Relaxed crystal structures

Rb2CdSiO4 (C2221), relaxed in r2SCAN:
{"group": "C222_1", "cell": {"a": 10.964, "b": 11.448, "c": 16.729}, "sites": [["Rb", "4a", 0.0399, 0, 0], ["Rb", "4a", 0.4436, 0, 0], ["Rb", "8c", 0.0093, 0.2516, 0.3591], ["Rb", "8c", 0.1987, 0.2515, 0.7331], ["Rb", "8c", 0.2466, 0.4926, 0.8916], ["Cd", "8c", 0.027, 0.2485, 0.9056], ["Cd", "8c", 0.2341, 0.0127, 0.8429], ["Si", "4b", 0, 0.517, 0.25], ["Si", "4b", 0, 0.9934, 0.25], ["Si", "8c", 0.2474, 0.2358, 0.0071], ["O", "8c", 0.0143, 0.4016, 0.8301], ["O", "8c", 0.0168, 0.0877, 0.8305], ["O", "8c", 0.1222, 0.0752, 0.2546], ["O", "8c", 0.1207, 0.4325, 0.2591], ["O", "8c", 0.1247, 0.1917, 0.5165], ["O", "8c", 0.1332, 0.3286, 0.0083], ["O", "8c", 0.2323, 0.1387, 0.0778], ["O", "8c", 0.2403, 0.1733, 0.9178]]}

Ba3SiO5 (I4/mcm), relaxed in PBEsol:
{"group": "I4/mcm", "cell": {"a": 7.219, "c": 11.219}, "sites": [["Ba", "4a", 0, 0, 0.25], ["Ba", "8h", 0.1819, 0.6819, 0], ["Si", "4b", 0, 0.5, 0.25], ["O", "4c", 0, 0, 0], ["O", "16l", 0.129, 0.629, 0.3382]]}

Rb26Si6O25 (P3), relaxed in r2SCAN:
{"group": "P3", "cell": {"a": 14.682, "c": 6.615}, "sites": [["Rb", "3d", 0.0444, 0.1939, 0.25], ["Rb", "3d", 0.9488, 0.8324, 0.6559], ["Rb", "3d", 0.3326, 0.2142, 0.2208], ["Rb", "3d", 0.6439, 0.7944, 0.8314], ["Rb", "3d", 0.0618, 0.4421, 0.4383], ["Rb", "3d", 0.9365, 0.5751, 0.6822], ["Rb", "3d", 0.5781, 0.4313, 0.1385], ["Rb", "3d", 0.4184, 0.5679, 0.9629], ["Rb", "1b", "1/3", "2/3", 0.4049], ["Rb", "1c", "2/3", "1/3", 0.7016], ["Si", "3d", 0.2948, 0.4189, 0.3792], ["Si", "3d", 0.7249, 0.6082, 0.8007], ["O", "3d", 0.222, 0.2974, 0.4629], ["O", "3d", 0.2317, 0.4501, 0.2112], ["O", "3d", 0.4023, 0.43, 0.2726], ["O", "3d", 0.3294, 0.4959, 0.5804], ["O", "3d", 0.788, 0.7235, 0.9164], ["O", "3d", 0.7608, 0.6229, 0.5604], ["O", "3d", 0.5969, 0.5617, 0.8214], ["O", "3d", 0.7558, 0.5249, 0.9113], ["O", "1a", 0, 0, 0.3962]]}

K26Si6O25 (P3), relaxed in r2SCAN:
{"group": "P3", "cell": {"a": 14.041, "c": 6.347}, "sites": [["K", "3d", 0.0413, 0.19, 0.25], ["K", "3d", 0.9461, 0.8333, 0.6472], ["K", "3d", 0.3314, 0.2166, 0.2226], ["K", "3d", 0.6422, 0.7914, 0.8385], ["K", "3d", 0.0613, 0.4422, 0.4467], ["K", "3d", 0.9394, 0.5761, 0.6877], ["K", "3d", 0.5773, 0.4328, 0.1377], ["K", "3d", 0.4199, 0.5694, 0.9736], ["K", "1b", "1/3", "2/3", 0.422], ["K", "1c", "2/3", "1/3", 0.7164], ["Si", "3d", 0.293, 0.4202, 0.3877], ["Si", "3d", 0.7278, 0.6097, 0.8041], ["O", "3d", 0.2146, 0.2932, 0.4704], ["O", "3d", 0.2302, 0.4568, 0.2129], ["O", "3d", 0.4053, 0.4305, 0.2796], ["O", "3d", 0.3288, 0.4983, 0.6001], ["O", "3d", 0.7947, 0.7306, 0.9227], ["O", "3d", 0.7644, 0.6232, 0.5538], ["O", "3d", 0.5945, 0.5625, 0.825], ["O", "3d", 0.76, 0.5232, 0.9213], ["O", "1a", 0, 0, 0.3946]]}

Cs20K6Si6O25 (R3), relaxed in r2SCAN:
{"group": "R3", "cell": {"a": 14.545, "c": 23.124}, "sites": [["K", "9b", 0.1867, 0.0804, 0.136], ["K", "9b", 0.7944, 0.8959, 0.8583], ["Cs", "3a", 0, 0, 0.2459], ["Cs", "3a", 0, 0, 0.7451], ["Cs", "9b", 0.7574, 0.918, 0.0487], ["Cs", "9b", 0.2427, 0.0802, 0.9661], ["Cs", "9b", 0.0818, 0.3462, 0.2018], ["Cs", "9b", 0.9253, 0.6554, 0.8082], ["Cs", "9b", 0.7979, 0.8173, 0.3496], ["Cs", "9b", 0.2198, 0.1935, 0.6567], ["Si", "9b", 0.948, 0.7333, 0.2593], ["Si", "9b", 0.0415, 0.2608, 0.7399], ["O", "9b", 0.9852, 0.7862, 0.3239], ["O", "9b", 0.0362, 0.8056, 0.2093], ["O", "9b", 0.932, 0.6116, 0.2594], ["O", "9b", 0.8316, 0.7226, 0.2431], ["O", "9b", 0.0139, 0.2197, 0.6721], ["O", "9b", 0.9534, 0.1723, 0.7849], ["O", "9b", 0.0444, 0.3752, 0.7467], ["O", "9b", 0.1622, 0.282, 0.7556], ["O", "3a", 0, 0, 0.0663]]}

Cs20K6Si6O25 (R-3), no spin, relaxed in r2SCAN:
{"group": "R-3", "cell": {"a": 14.637, "c": 22.652}, "sites": [["K", "18f", 0.1992, 0.092, 0.1376], ["Cs", "6c", 0, 0, 0.2506], ["Cs", "18f", 0.7599, 0.915, 0.0405], ["Cs", "18f", 0.0769, 0.3468, 0.1998], ["Cs", "18f", 0.7914, 0.8126, 0.3483], ["Si", "18f", 0.9558, 0.7393, 0.2596], ["O", "18f", 0.9874, 0.7851, 0.3274], ["O", "18f", 0.042, 0.8213, 0.2108], ["O", "18f", 0.9484, 0.6229, 0.2552], ["O", "18f", 0.8366, 0.721, 0.2438], ["O", "3a", 0, 0, 0]]}

Cs20K6Si6O25 (P1), relaxed in r2SCAN:
{"group": "P1", "cell": {"a": 11.151, "b": 11.42, "c": 11.935, "alpha": 74.91, "beta": 78.37, "gamma": 78.53}, "sites": [["Cs", "1a", 0, 0, 0], ["Cs", "1a", 0.003, 0.9208, 0.3598], ["Cs", "1a", 0.2709, 0.433, 0.1245], ["Cs", "1a", 0.2781, 0.4839, 0.7834], ["Cs", "1a", 0.279, 0.4608, 0.472], ["Cs", "1a", 0.2971, 0.0638, 0.0888], ["Cs", "1a", 0.3366, 0.7952, 0.3818], ["Cs", "1a", 0.3674, 0.9254, 0.8058], ["Cs", "1a", 0.4146, 0.1593, 0.419], ["Cs", "1a", 0.4792, 0.2125, 0.7149], ["Cs", "1a", 0.5841, 0.5655, 0.2203], ["Cs", "1a", 0.5992, 0.5546, 0.8908], ["Cs", "1a", 0.6512, 0.844, 0.9396], ["Cs", "1a", 0.6668, 0.8363, 0.3122], ["Cs", "1a", 0.7444, 0.1647, 0.4516], ["Cs", "1a", 0.7972, 0.3009, 0.762], ["Cs", "1a", 0.8984, 0.4252, 0.2825], ["Cs", "1a", 0.9077, 0.9642, 0.7001], ["Cs", "1a", 0.9687, 0.6373, 0.7407], ["Cs", "1a", 0.9968, 0.34, 0.9965], ["K", "1a", 0.0216, 0.3028, 0.5382], ["K", "1a", 0.0595, 0.6833, 0.207], ["K", "1a", 0.1616, 0.7337, 0.9029], ["K", "1a", 0.1942, 0.996, 0.5832], ["K", "1a", 0.4565, 0.7028, 0.6302], ["K", "1a", 0.7664, 0.6324, 0.5613], ["Si", "1a", 0.1157, 0.1647, 0.3354], ["Si", "1a", 0.1469, 0.2244, 0.7479], ["Si", "1a", 0.3297, 0.7388, 0.1073], ["Si", "1a", 0.6122, 0.4587, 0.5317], ["Si", "1a", 0.6481, 0.8904, 0.6129], ["Si", "1a", 0.8972, 0.6559, 0.0352], ["O", "1a", 0.0129, 0.1218, 0.454], ["O", "1a", 0.0349, 0.5678, 0.0482], ["O", "1a", 0.039, 0.1372, 0.7628], ["O", "1a", 0.0525, 0.1768, 0.2184], ["O", "1a", 0.0775, 0.3704, 0.7237], ["O", "1a", 0.1553, 0.2961, 0.3369], ["O", "1a", 0.2029, 0.7364, 0.6719], ["O", "1a", 0.2034, 0.8383, 0.0777], ["O", "1a", 0.2129, 0.1896, 0.8659], ["O", "1a", 0.2363, 0.0542, 0.3422], ["O", "1a", 0.2512, 0.203, 0.6323], ["O", "1a", 0.292, 0.6348, 0.2299], ["O", "1a", 0.3798, 0.6698, 0.9972], ["O", "1a", 0.4357, 0.8097, 0.1269], ["O", "1a", 0.5287, 0.9223, 0.5418], ["O", "1a", 0.5458, 0.374, 0.4774], ["O", "1a", 0.5522, 0.4577, 0.6712], ["O", "1a", 0.596, 0.6025, 0.4545], ["O", "1a", 0.6388, 0.7602, 0.7135], ["O", "1a", 0.6479, 0.0001, 0.6795], ["O", "1a", 0.7631, 0.4035, 0.5297], ["O", "1a", 0.7788, 0.8723, 0.5187], ["O", "1a", 0.8055, 0.5782, 0.001], ["O", "1a", 0.8376, 0.6941, 0.1617], ["O", "1a", 0.9191, 0.7809, 0.9315]]}

Rb26Si6O25 (P-3), relaxed in r2SCAN:
{"group": "P-3", "cell": {"a": 14.832, "c": 6.443}, "sites": [["Rb", "6g", 0.0426, 0.1814, 0.2886], ["Rb", "6g", 0.3556, 0.2102, 0.2299], ["Rb", "6g", 0.0681, 0.4488, 0.3649], ["Rb", "6g", 0.5886, 0.4388, 0.0932], ["Rb", "2d", "1/3", "2/3", 0.3609], ["Si", "6g", 0.2967, 0.4094, 0.3242], ["O", "6g", 0.2335, 0.2907, 0.4236], ["O", "6g", 0.2264, 0.4328, 0.1578], ["O", "6g", 0.4025, 0.4229, 0.2087], ["O", "6g", 0.3314, 0.4927, 0.5204], ["O", "1b", 0, 0, 0.5]]}

Rb26Si6O25 (P-1), relaxed in r2SCAN:
{"group": "P-1", "cell": {"a": 6.517, "b": 14.348, "c": 15.001, "alpha": 62.64, "beta": 82.3, "gamma": 84.09}, "sites": [["Rb", "2i", 0.1094, 0.548, 0.0878], ["Rb", "2i", 0.1106, 0.1578, 0.8045], ["Rb", "2i", 0.1145, 0.3762, 0.5421], ["Rb", "2i", 0.1236, 0.3422, 0.3274], ["Rb", "2i", 0.1455, 0.0892, 0.3629], ["Rb", "2i", 0.2408, 0.8298, 0.0081], ["Rb", "2i", 0.2438, 0.0488, 0.1144], ["Rb", "2i", 0.2502, 0.8658, 0.7735], ["Rb", "2i", 0.3302, 0.346, 0.8562], ["Rb", "2i", 0.3379, 0.7861, 0.3361], ["Rb", "2i", 0.3587, 0.5592, 0.5878], ["Rb", "2i", 0.3992, 0.8612, 0.5254], ["Rb", "2i", 0.4111, 0.5955, 0.8634], ["Si", "2i", 0.125, 0.1136, 0.5969], ["Si", "2i", 0.1757, 0.2929, 0.1032], ["Si", "2i", 0.228, 0.5833, 0.2903], ["O", "1a", 0, 0, 0], ["O", "2i", 0.0059, 0.6868, 0.8181], ["O", "2i", 0.0143, 0.4502, 0.696], ["O", "2i", 0.0145, 0.9467, 0.2935], ["O", "2i", 0.0309, 0.8053, 0.4878], ["O", "2i", 0.0646, 0.2422, 0.0434], ["O", "2i", 0.238, 0.0238, 0.5638], ["O", "2i", 0.2562, 0.7062, 0.2047], ["O", "2i", 0.2742, 0.4051, 0.018], ["O", "2i", 0.2909, 0.5702, 0.3992], ["O", "2i", 0.3045, 0.1802, 0.6074], ["O", "2i", 0.3621, 0.2118, 0.1672], ["O", "2i", 0.3841, 0.5035, 0.2567]]}
